Relaxed surfaces of Ba4La2Fe3GaO12F2 (P4mm)

Miller indices refer to the conventional cell with roughly a = 4.0 Å, c = 21.7 Å. A slab's termination, or an adsorbate's site, needn't be the most stable one. Unless it was free, the lattice is the bulk crystal's, which may come from another functional.

A (001) slab (8 Ba, 4 F, 6 Fe, 2 Ga, 4 La and 24 O atoms), relaxed in r2SCAN+U with the first 28 atoms held:
48
Lattice="5.5897 0 0 0 5.5897 0 0 0 35.4711" pbc="T T F"
O 0 0 12.645
Ba 2.795 0 12.552
Ba 0 2.795 12.552
O 2.795 2.795 12.645
Ga 0 0 14.608
Ga 2.795 2.795 14.608
O 1.397 1.397 14.758
O 4.192 1.397 14.758
O 1.397 4.192 14.758
O 4.192 4.192 14.758
La 2.795 0 16.312
La 0 2.795 16.312
O 0 0 16.763
O 2.795 2.795 16.763
O 2.795 0 18.653
O 0 2.795 18.653
La 0 0 19.128
La 2.795 2.795 19.128
O 1.397 1.397 20.694
O 4.192 1.397 20.694
O 1.397 4.192 20.694
O 4.192 4.192 20.694
Fe 2.795 0 20.88
Fe 0 2.795 20.88
Ba 0 0 22.947
O 2.795 0 22.863
O 0 2.795 22.863
Ba 2.795 2.795 22.947
F 0 0 8.056
F 2.795 2.795 8.056
Ba 2.795 0 8.646
Ba 0 2.795 8.646
O 1.397 1.397 10.41
O 4.192 1.397 10.41
O 1.397 4.192 10.41
O 4.192 4.192 10.41
Fe 0 0 10.718
Fe 2.795 2.795 10.718
Fe 2.795 0 24.785
Fe 0 2.795 24.785
O 1.397 1.397 25.087
O 4.192 1.397 25.087
O 1.397 4.192 25.087
O 4.192 4.192 25.087
Ba 0 0 26.854
Ba 2.795 2.795 26.854
F 2.795 0 27.449
F 0 2.795 27.449

A (101) slab (24 Ba, 12 F, 18 Fe, 6 Ga, 12 La and 72 O atoms), relaxed in r2SCAN+U with the first 56 atoms held:
144
Lattice="7.9051 0 0 3.9525 22.0789 0 0 0 28.1505" pbc="T T F"
Fe 3.953 2.376 11.847
Fe 7.905 2.376 11.847
O 5.929 14.669 12.075
O 9.881 14.669 12.075
O 3.953 4.262 12.19
O 7.905 4.262 12.19
Fe 5.929 16.553 12.418
Fe 9.881 16.553 12.418
Ga 3.953 6.193 12.542
Ga 7.905 6.193 12.542
O 3.953 16.856 12.473
O 7.905 16.856 12.473
O 1.976 6.341 12.569
O 5.929 6.341 12.569
O 3.953 8.314 12.928
O 7.905 8.314 12.928
F 5.929 19.301 12.918
F 9.881 19.301 12.918
La 3.953 10.64 13.351
La 7.905 10.64 13.351
Ba 5.929 22.027 13.414
Ba 9.881 22.027 13.414
O 5.929 12.181 13.631
O 9.881 12.181 13.631
O 3.953 1.701 13.733
O 7.905 1.701 13.733
Ba 3.953 14.398 14.035
Ba 7.905 14.398 14.035
Ba 1.976 3.817 14.118
Ba 5.929 3.817 14.118
O 5.929 16.502 14.417
O 9.881 16.502 14.417
O 3.953 5.987 14.513
O 7.905 5.987 14.513
Ba 3.953 18.266 14.739
Ba 7.905 18.266 14.739
La 1.976 7.516 14.791
La 5.929 7.516 14.791
O 1.976 9.819 15.21
O 5.929 9.819 15.21
F 3.953 20.965 15.23
F 7.905 20.965 15.23
O 3.953 11.827 15.576
O 7.905 11.827 15.576
Fe 5.929 12.01 15.609
Fe 9.881 12.01 15.609
O 1.976 1.347 15.677
O 5.929 1.347 15.677
Fe 3.953 1.669 15.736
Fe 7.905 1.669 15.736
O 5.929 13.961 15.964
O 9.881 13.961 15.964
O 3.953 3.554 16.079
O 7.905 3.554 16.079
Fe 5.929 15.845 16.307
Fe 9.881 15.845 16.307
O 1.976 2.797 7.754
O 5.929 2.797 7.754
Fe 3.952 3.265 8.003
Fe 7.905 3.265 8.003
O 3.953 5.071 8.32
O 7.905 5.071 8.32
O 1.976 7.12 8.732
O 5.929 7.12 8.732
Ga 3.952 6.944 8.783
Ga 7.905 6.944 8.783
Ba 1.976 0.741 9.506
Ba 5.928 0.741 9.506
O 3.952 9.039 9.451
O 7.905 9.039 9.451
F 5.929 20.191 9.51
F 9.882 20.191 9.509
O 5.929 12.741 9.607
O 9.881 12.741 9.607
La 3.952 11.284 9.66
La 7.905 11.284 9.66
O 3.952 2.445 9.772
O 7.905 2.445 9.772
Ba 1.976 4.618 10.185
Ba 5.929 4.618 10.185
Ba 3.953 15.196 10.219
Ba 7.905 15.196 10.219
O 5.929 17.018 10.497
O 9.881 17.018 10.496
O 3.953 6.616 10.667
O 7.905 6.616 10.667
Ba 3.953 18.998 10.757
Ba 7.905 18.997 10.757
La 1.976 8.245 10.894
La 5.929 8.245 10.894
F 3.952 21.78 11.348
F 7.905 21.78 11.348
O 1.977 10.604 11.375
O 5.929 10.604 11.375
O 1.976 2.057 11.749
O 5.929 2.057 11.749
O 3.953 12.614 11.673
O 7.905 12.614 11.673
Fe 5.929 12.729 11.699
Fe 9.881 12.729 11.699
Ga 3.953 5.467 16.432
Ga 7.905 5.467 16.432
O 1.976 5.551 16.447
O 5.929 5.551 16.447
O 3.953 16.139 16.401
O 7.905 16.139 16.401
O 3.952 7.519 16.775
O 7.905 7.519 16.775
F 5.928 18.482 16.805
F 9.881 18.482 16.805
La 3.952 9.896 17.287
La 7.905 9.896 17.287
Ba 5.928 21.32 17.389
Ba 9.881 21.32 17.388
O 5.929 11.59 17.525
O 9.881 11.59 17.525
O 3.952 1.172 17.645
O 7.905 1.172 17.645
Ba 1.976 3.033 17.922
Ba 5.929 3.033 17.922
Ba 3.953 13.607 17.964
Ba 7.905 13.606 17.964
O 5.929 15.787 18.374
O 9.881 15.787 18.374
O 3.953 5.358 18.479
O 7.905 5.358 18.479
La 1.976 6.839 18.466
La 5.929 6.84 18.466
O 1.976 9.053 18.582
O 5.929 9.053 18.582
Ba 3.952 17.505 18.626
Ba 7.905 17.505 18.626
F 3.952 20.101 18.643
F 7.905 20.101 18.643
Fe 5.929 11.326 19.421
Fe 9.881 11.326 19.421
O 3.952 11.074 19.463
O 7.905 11.074 19.463
O 5.929 13.206 19.827
O 9.881 13.206 19.827
Fe 5.929 15.011 20.146
Fe 9.881 15.011 20.146
O 3.952 15.456 20.398
O 7.905 15.455 20.398
